Relaxed structures: VCuI2F

Hydrostatic pressure was applied to VCuI2F. The atoms and the lattice relaxed at each pressure.

VCuI2F (started in C2/m), at 1.5 GPa, spin-polarized, relaxed in PBEsol:
{"group": "P2/m", "cell": {"a": 3.941, "b": 3.713, "c": 7.597, "beta": 103.0}, "sites": [["Cu", "1h", 0.5, 0.5, 0.5], ["F", "1b", 0, 0.5, 0], ["I", "2m", 0.3375, 0, 0.7203], ["V", "1e", 0.5, 0.5, 0]]}

VCuI2F (started in C2/m), at 3 GPa, spin-polarized, relaxed in PBEsol:
{"group": "P2/m", "cell": {"a": 3.913, "b": 3.665, "c": 7.552, "beta": 103.9}, "sites": [["Cu", "1h", 0.5, 0.5, 0.5], ["F", "1b", 0, 0.5, 0], ["I", "2m", 0.3269, 0, 0.7192], ["V", "1e", 0.5, 0.5, 0]]}

VCuI2F (C2/m), at 6 GPa, spin-polarized, relaxed in PBEsol:
{"group": "C2/m", "cell": {"a": 7.73, "b": 7.17, "c": 7.488, "beta": 105.02}, "sites": [["Cu", "2c", 0, 0, 0.5], ["Cu", "2d", 0, 0.5, 0.5], ["F", "4i", 0.25, 0, 0.9998], ["I", "8j", 0.0935, 0.25, 0.2821], ["V", "2a", 0, 0, 0], ["V", "2b", 0, 0.5, 0]]}
